Relaxed surfaces of HfLu3Sn4Pt4 (P-62m)

Miller indices refer to the conventional cell with roughly a = 7.4 Å, c = 15.6 Å. A slab's termination, or an adsorbate's site, needn't be the most stable one. Unless it was free, the lattice is the bulk crystal's, which may come from another functional.

A (10-12) slab (9 Hf, 27 Lu, 36 Pt and 36 Sn atoms), relaxed in r2SCAN with the first 39 atoms held:
108
Lattice="7.383 0 0 0 20.2408 0 0 0 29.5476" pbc="T T F"
Sn 5.628 0.512 11.996
Sn 1.967 10.656 12.015
Pt 3.691 14.717 12.576
Pt 0 4.882 12.809
Lu 1.488 7.497 12.766
Lu 5.18 17.609 12.759
Sn 6.4 14.744 13.15
Lu 0.726 2.041 13.243
Pt 3.691 2.041 13.243
Sn 2.723 4.631 13.189
Pt 0 12.162 13.243
Hf 4.55 12.162 13.243
Sn 6.4 9.58 13.336
Sn 2.723 19.693 13.296
Lu 5.18 6.715 13.726
Lu 1.488 16.826 13.719
Pt 0 19.441 13.677
Pt 3.691 9.606 13.909
Sn 5.628 3.571 14.49
Sn 1.967 13.668 14.47
Hf 1.417 10.612 15.144
Lu 5.174 0.419 15.233
Pt 3.691 18.095 15.329
Pt 0 8.26 15.561
Lu 0.715 5.086 15.724
Pt 3.691 5.1 15.736
Sn 2.708 7.692 15.651
Pt 0 15.184 15.706
Lu 4.407 15.198 15.717
Sn 6.415 17.772 15.652
Sn 2.723 2.511 15.79
Sn 6.4 12.591 15.791
Pt 3.691 12.024 15.88
Pt 0 2.189 16.113
Lu 1.483 19.865 16.208
Hf 5.108 9.672 16.297
Sn 5.658 6.616 16.971
Sn 1.937 16.713 16.952
Pt 0 10.678 17.532
Sn 6.573 8.759 7.942
Sn 2.844 18.77 7.888
Lu 1.504 1.437 8.019
Sn 6.449 3.437 7.955
Lu 5.087 11.67 8.133
Sn 2.629 13.582 8.104
Pt 3.862 9.059 8.213
Pt 0.16 19.023 8.195
Lu 4.45 6.048 8.409
Pt 7.223 5.982 8.393
Pt 3.468 16.096 8.39
Hf 0.767 16.198 8.487
Lu 5.24 0.602 8.788
Pt 3.803 3.164 8.851
Lu 1.555 10.807 8.866
Pt 7.352 13.581 8.981
Sn 1.861 7.583 9.326
Sn 5.529 17.617 9.278
Hf 5.093 14.61 10.075
Lu 1.45 4.413 10.166
Pt 7.366 1.87 10.327
Pt 3.694 12.294 10.602
Pt 3.714 19.169 10.733
Sn 2.726 1.505 10.754
Pt 0.02 9.084 10.777
Lu 4.399 9.1 10.822
Sn 6.432 11.67 10.765
Lu 0.696 19.157 10.8
Sn 6.418 6.559 10.87
Sn 2.726 16.642 10.884
Pt 7.36 16.179 11.005
Pt 3.674 6.265 11.133
Lu 5.203 3.661 11.212
Hf 1.431 13.752 11.264
Pt 3.681 0.859 17.823
Lu 5.243 3.469 17.768
Lu 1.497 13.556 17.778
Sn 2.714 10.683 18.079
Sn 6.421 0.58 18.155
Sn 2.764 5.585 18.194
Hf 0.854 8.118 18.18
Pt 3.694 8.151 18.186
Sn 6.458 15.685 18.238
Pt 0.014 18.282 18.19
Lu 4.429 18.265 18.161
Pt 3.68 15.329 18.583
Lu 1.454 2.701 18.711
Pt 0.02 5.439 18.732
Lu 5.17 12.766 18.68
Sn 5.569 9.603 19.586
Sn 1.828 19.796 19.637
Hf 5.161 6.466 20.047
Pt 3.67 3.968 20.249
Pt 7.336 13.892 20.232
Lu 1.534 16.61 20.156
Lu 0.73 11.093 20.468
Lu 4.393 1.099 20.579
Pt 7.307 1.272 20.626
Pt 0.091 7.955 20.615
Pt 3.631 11.255 20.567
Sn 2.698 13.795 20.846
Pt 3.842 18.341 20.752
Sn 6.416 3.84 20.932
Hf 1.61 5.654 20.889
Sn 2.842 8.516 21.005
Lu 5.174 15.8 20.951
Sn 6.557 18.715 21.004
Sn 5.501 12.695 21.945
Sn 1.734 2.831 22.064

A (10-12) slab (9 Hf, 27 Lu, 36 Pt and 36 Sn atoms), relaxed in r2SCAN with the first 40 atoms held:
108
Lattice="7.383 0 0 0 20.2408 0 0 0 30.128" pbc="T T F"
Hf 1.417 13.712 11.921
Sn 5.628 0.512 12.576
Sn 1.967 10.656 12.596
Pt 3.691 14.717 13.157
Lu 1.488 7.497 13.346
Lu 5.18 17.609 13.34
Pt 0 4.882 13.389
Sn 6.4 14.744 13.73
Lu 0.726 2.041 13.823
Pt 3.691 2.041 13.823
Sn 2.723 4.631 13.77
Pt 0 12.162 13.823
Hf 4.55 12.162 13.823
Sn 6.4 9.58 13.916
Sn 2.723 19.693 13.876
Lu 5.18 6.715 14.306
Lu 1.488 16.826 14.3
Pt 0 19.441 14.257
Pt 3.691 9.606 14.49
Sn 5.628 3.571 15.07
Sn 1.967 13.668 15.05
Hf 1.417 10.612 15.725
Lu 5.174 0.419 15.814
Pt 3.691 18.095 15.909
Pt 0 8.26 16.142
Sn 2.708 7.692 16.231
Sn 6.415 17.772 16.232
Lu 0.715 5.086 16.305
Pt 3.691 5.1 16.316
Pt 0 15.184 16.286
Lu 4.407 15.198 16.298
Sn 2.723 2.511 16.37
Sn 6.4 12.591 16.371
Pt 3.691 12.024 16.461
Pt 0 2.189 16.693
Lu 1.483 19.865 16.789
Hf 5.108 9.672 16.877
Sn 1.937 16.713 17.532
Sn 5.658 6.616 17.552
Pt 0 10.678 18.113
Sn 1.768 4.524 7.556
Sn 6.569 8.758 8.533
Sn 2.837 18.773 8.458
Lu 1.477 1.393 8.591
Sn 6.403 3.398 8.618
Lu 5.095 11.701 8.703
Sn 2.627 13.598 8.719
Pt 3.866 9.087 8.803
Pt 0.145 19.008 8.781
Pt 7.318 5.986 8.943
Lu 4.437 6.117 8.954
Pt 3.452 16.113 8.977
Hf 0.749 16.201 9.058
Pt 3.622 3.325 9.288
Lu 5.231 0.604 9.395
Lu 1.544 10.825 9.441
Pt 7.354 13.586 9.589
Sn 1.865 7.627 9.934
Sn 5.518 17.615 9.876
Hf 5.089 14.611 10.662
Lu 1.457 4.43 10.837
Pt 7.366 1.882 10.935
Pt 3.694 12.282 11.18
Sn 2.761 1.519 11.298
Sn 6.428 11.672 11.344
Pt 3.707 19.161 11.328
Sn 6.405 6.557 11.431
Pt 0.021 9.095 11.364
Lu 4.412 9.119 11.409
Lu 0.705 19.159 11.387
Sn 2.717 16.631 11.467
Pt 7.366 16.158 11.579
Lu 5.208 3.651 11.748
Pt 3.662 6.287 11.726
Lu 5.241 3.465 18.35
Lu 1.522 13.555 18.304
Pt 3.677 0.863 18.411
Sn 2.722 10.672 18.629
Sn 6.418 0.576 18.742
Lu 4.422 18.274 18.74
Sn 2.768 5.585 18.775
Hf 0.839 8.12 18.774
Pt 3.696 8.156 18.774
Sn 6.417 15.689 18.781
Pt 0.019 18.274 18.778
Pt 3.664 15.323 19.205
Lu 1.458 2.69 19.295
Pt 0.02 5.423 19.298
Lu 5.159 12.775 19.352
Sn 5.556 9.631 20.217
Sn 1.84 19.782 20.243
Hf 5.172 6.458 20.62
Pt 0.095 14.008 20.674
Lu 1.525 16.593 20.745
Pt 3.671 3.963 20.822
Lu 0.721 11.117 21.005
Pt 3.507 11.201 21.111
Lu 4.395 1.089 21.167
Pt 7.315 1.272 21.214
Pt 0.086 7.961 21.21
Pt 3.84 18.274 21.321
Sn 6.416 3.837 21.522
Hf 1.598 5.648 21.461
Sn 2.726 13.709 21.494
Lu 5.192 15.734 21.513
Sn 2.841 8.486 21.614
Sn 6.549 18.71 21.571
Sn 1.749 2.829 22.643

A (10-13) slab (9 Hf, 27 Lu, 36 Pt and 36 Sn atoms), relaxed in r2SCAN with the first 41 atoms held:
108
Lattice="7.383 0 0 3.6915 24.781 0 0 0 27.4115" pbc="T T F"
Sn 6.4 12.482 11.695
Lu 5.174 21.837 11.668
Sn 5.628 18.6 11.766
Sn 6.415 24.75 11.835
Lu 5.18 15.367 11.886
Pt 3.691 24.37 12.088
Lu 0.715 2.504 12.286
Pt 3.691 2.516 12.3
Sn 2.708 5.073 12.736
Lu 8.871 14.409 12.67
Pt 7.383 5.646 12.761
Hf 1.417 8.034 12.823
Sn 1.967 11.164 12.774
Sn 2.723 17.302 12.828
Pt 7.383 16.979 13.151
Pt 3.691 19.849 13.294
Lu 8.109 19.849 13.294
Pt 7.383 22.72 13.437
Sn 5.658 3.754 13.814
Hf 5.108 6.884 13.765
Pt 3.691 9.272 13.827
Sn 10.106 22.397 13.76
Lu 5.18 0.509 13.918
Sn 6.4 9.845 13.852
Lu 4.407 12.414 14.302
Pt 7.383 12.402 14.288
Pt 3.691 15.329 14.5
Lu 5.18 24.332 14.702
Sn 6.415 14.949 14.753
Sn 5.628 21.099 14.822
Sn 2.708 2.436 14.893
Lu 5.174 17.862 14.92
Pt 7.383 7.622 15.176
Hf 0.858 4.984 15.318
Pt 3.691 4.984 15.318
Pt 7.383 2.347 15.46
Sn 2.708 7.533 15.743
Lu 8.866 16.888 15.716
Sn 9.32 13.651 15.815
Lu 8.871 10.418 15.934
Sn 10.106 19.801 15.883
Sn 9.326 23.723 7.566
Sn 6.525 5.025 7.656
Lu 5.223 2.12 7.895
Lu 8.845 20.692 8.077
Pt 3.896 4.671 8.38
Pt 7.238 7.464 8.384
Sn 6.547 10.256 8.438
Lu 4.464 7.538 8.496
Sn 5.601 16.075 8.521
Sn 6.325 22.316 8.469
Lu 5.226 19.398 8.823
Pt 3.788 10.679 8.922
Hf 5.192 13.067 9.078
Pt 3.648 21.969 9.162
Lu 0.699 0.012 9.34
Pt 7.348 24.737 9.268
Pt 7.3 3.029 9.513
Sn 2.706 14.811 9.468
Sn 2.603 2.559 9.557
Sn 1.886 8.826 9.55
Lu 1.515 5.552 9.822
Hf 8.872 12.017 9.804
Pt 7.361 14.471 10.091
Pt 3.688 17.249 10.244
Lu 8.098 17.292 10.304
Pt 7.37 20.276 10.402
Lu 5.188 4.536 10.719
Sn 10.113 19.806 10.695
Sn 5.59 1.242 10.797
Lu 8.821 22.8 10.838
Sn 6.429 7.443 10.919
Pt 3.688 7.333 11.35
Hf 4.526 9.968 11.272
Pt 7.388 9.951 11.27
Pt 3.685 12.763 11.311
Pt 7.366 19.391 16.165
Lu 8.118 22.333 16.292
Pt 3.72 22.368 16.365
Pt 3.704 0.467 16.587
Sn 6.451 0.111 16.697
Lu 5.19 9.429 16.774
Hf 5.07 3.042 16.855
Sn 5.593 6.175 17.003
Sn 6.291 12.385 17.045
Pt 3.613 11.938 17.125
Lu 4.415 14.94 17.264
Pt 7.372 14.956 17.298
Pt 3.652 17.701 17.458
Hf 1.483 1.909 17.82
Pt 7.401 4.25 17.776
Lu 5.233 20.274 17.918
Lu 8.12 7.484 18.112
Sn 6.415 17.393 18.078
Sn 5.605 23.527 18.06
Sn 2.695 4.903 18.204
Pt 3.569 7.565 18.247
Pt 7.578 10.305 18.267
Lu 8.9 19.305 18.589
Lu 8.906 12.861 18.738
Pt 7.591 21.925 18.88
Pt 3.806 2.49 19.048
Sn 2.837 9.979 19
Sn 9.297 16.072 18.989
Hf 8.253 24.634 19.065
Pt 7.249 0.022 19.196
Sn 10.285 22.087 19.303
Sn 6.444 2.498 19.71

A (0001) slab (3 Hf, 9 Lu, 12 Pt and 12 Sn atoms), relaxed in r2SCAN with the first 16 atoms held:
36
Lattice="7.383 0 0 -3.6915 6.3939 0 0 0 28.9739" pbc="T T F"
Sn 1.967 0 11.506
Sn -0.983 1.703 11.506
Sn 2.708 4.69 11.506
Pt 0 0 13.461
Lu 4.407 0 13.48
Lu 1.488 2.578 13.48
Lu -2.203 3.816 13.48
Sn 1.937 0 15.434
Sn -0.968 1.677 15.434
Sn 2.723 4.717 15.434
Pt 3.691 2.131 15.479
Pt 0 4.263 15.479
Pt 0 0 17.408
Lu 4.418 0 17.408
Lu 1.483 2.568 17.408
Lu -2.209 3.826 17.408
Sn 1.939 0 7.531
Sn -0.969 1.679 7.531
Sn 2.722 4.715 7.531
Pt 3.691 2.131 8.213
Pt 0 4.263 8.213
Pt 0 0 9.627
Hf 4.542 0 9.574
Hf 1.421 2.46 9.574
Hf -2.271 3.933 9.574
Pt 3.691 2.131 11.386
Pt 0 4.263 11.386
Sn 1.965 0 19.387
Sn -0.983 1.702 19.387
Sn 2.709 4.692 19.387
Pt 3.691 2.131 19.452
Pt 0 4.263 19.452
Pt 0 0 21.247
Lu 4.505 0 21.214
Lu 1.439 2.492 21.214
Lu -2.253 3.902 21.214

A (10-11) slab (6 Hf, 18 Lu, 24 Pt and 24 Sn atoms), relaxed in r2SCAN with the first 27 atoms held:
72
Lattice="7.383 0 0 3.6915 16.9424 0 0 0 27.0115" pbc="T T F"
Pt 7.383 11.476 11.641
Sn 2.708 10.96 11.893
Hf 5.108 13.042 11.932
Sn 5.628 6.679 11.988
Lu 5.18 0.242 12.148
Sn 2.723 2.391 12.051
Pt 7.383 2.262 12.489
Pt 3.691 8.506 12.732
Lu 8.098 8.489 12.725
Pt 7.383 14.365 12.819
Lu 5.18 16.717 13.295
Sn 10.091 14.558 13.359
Sn 2.723 6.046 13.541
Sn 5.658 10.317 13.47
Lu 5.174 3.883 13.621
Pt 7.383 5.833 13.944
Pt 3.691 12.116 14.204
Hf 8.241 12.116 14.204
Pt 3.691 1.458 14.463
Lu 1.483 3.408 14.786
Sn 6.415 1.244 14.866
Sn 5.658 13.916 14.937
Sn 2.708 9.674 15.048
Lu 5.18 7.516 15.112
Pt 7.383 9.867 15.589
Pt 3.691 15.727 15.675
Lu 8.098 15.744 15.682
Sn 6.525 8.609 7.495
Lu 1.538 6.486 7.919
Pt 3.891 8.229 8.283
Pt 7.368 14.452 8.553
Sn 2.885 3.612 8.665
Hf 4.41 14.367 8.71
Sn 9.396 16.297 8.748
Pt 7.558 4.072 8.812
Lu 5.228 5.87 8.907
Sn 6.418 11.96 8.862
Lu 8.907 9.987 9.168
Pt 3.72 12.082 9.684
Pt 3.68 1.114 9.846
Lu 0.706 1.259 9.823
Pt 7.383 7.519 10.012
Sn 5.571 3 10.342
Lu 5.263 9.54 10.362
Sn 2.718 7.315 10.53
Hf 8.854 13.53 10.46
Sn 6.405 15.707 10.625
Pt 3.679 15.405 10.968
Pt 3.705 4.826 11.238
Lu 8.127 4.856 11.28
Pt 3.661 5 15.98
Lu 8.832 7.102 16.243
Sn 6.415 4.899 16.411
Sn 10.079 13.3 16.402
Hf 5.122 11.107 16.515
Sn 1.884 0.614 16.579
Pt 7.374 12.806 16.749
Lu 4.404 2.392 17.104
Pt 7.363 2.488 17.079
Pt 3.651 8.845 17.431
Hf 8.871 10.674 17.845
Lu 5.239 14.643 17.98
Sn 6.396 8.852 18.111
Sn 1.818 4.244 18.174
Pt 7.539 16.487 18.166
Sn 10.257 16.917 18.256
Lu 4.285 6.286 18.374
Pt 7.427 6.401 18.39
Pt 3.778 12.173 18.582
Lu 8.757 14.073 18.958
Sn 6.441 11.848 19.336
Sn 1.927 8.142 19.529
